Relaxed crystal structures

CsTe4Se2 (P1), relaxed in r2SCAN+rVV10:
{"group": "P1", "cell": {"a": 7.226, "b": 8.436, "c": 9.552, "alpha": 105.97, "beta": 108.8, "gamma": 91.87}, "sites": [["Cs", "1a", 0, 0, 0], ["Cs", "1a", 0.3469, 0.7268, 0.6366], ["Te", "1a", 0.1582, 0.4142, 0.8419], ["Te", "1a", 0.2633, 0.6211, 0.1451], ["Te", "1a", 0.4674, 0.2552, 0.5646], ["Te", "1a", 0.5281, 0.2381, 0.8609], ["Te", "1a", 0.5956, 0.1179, 0.1926], ["Te", "1a", 0.7599, 0.5302, 0.2585], ["Te", "1a", 0.816, 0.7286, 0.5576], ["Te", "1a", 0.8723, 0.1091, 0.4741], ["Se", "1a", 0.0903, 0.425, 0.2659], ["Se", "1a", 0.1773, 0.0066, 0.4065], ["Se", "1a", 0.4886, 0.8177, 0.0333], ["Se", "1a", 0.803, 0.5534, 0.7402]]}

Sc2GeTe4 (C2/m), relaxed in r2SCAN+rVV10:
{"group": "C2/m", "cell": {"a": 15.418, "b": 4.139, "c": 7.21, "beta": 116.27}, "sites": [["Sc", "4i", 0.2596, 0, 0.2782], ["Ge", "2a", 0, 0, 0], ["Te", "4i", 0.1211, 0, 0.4554], ["Te", "4i", 0.3653, 0, 0.0242]]}

Sc2GeTe4 (R-3m), relaxed in r2SCAN+rVV10:
{"group": "R-3m", "cell": {"a": 4.152, "c": 40.94}, "sites": [["Ge", "3a", 0, 0, 0], ["Sc", "6c", 0, 0, 0.4226], ["Te", "6c", 0, 0, 0.1261], ["Te", "6c", 0, 0, 0.2908]]}

Sc2GeTe4 (P2/m), relaxed in r2SCAN+rVV10:
{"group": "P2/m", "cell": {"a": 7.104, "b": 4.125, "c": 7.299, "beta": 108.05}, "sites": [["Ge", "1a", 0, 0, 0], ["Sc", "1f", 0, 0.5, 0.5], ["Sc", "1g", 0.5, 0, 0.5], ["Te", "2m", 0.2481, 0, 0.7429], ["Te", "2n", 0.2552, 0.5, 0.2488]]}
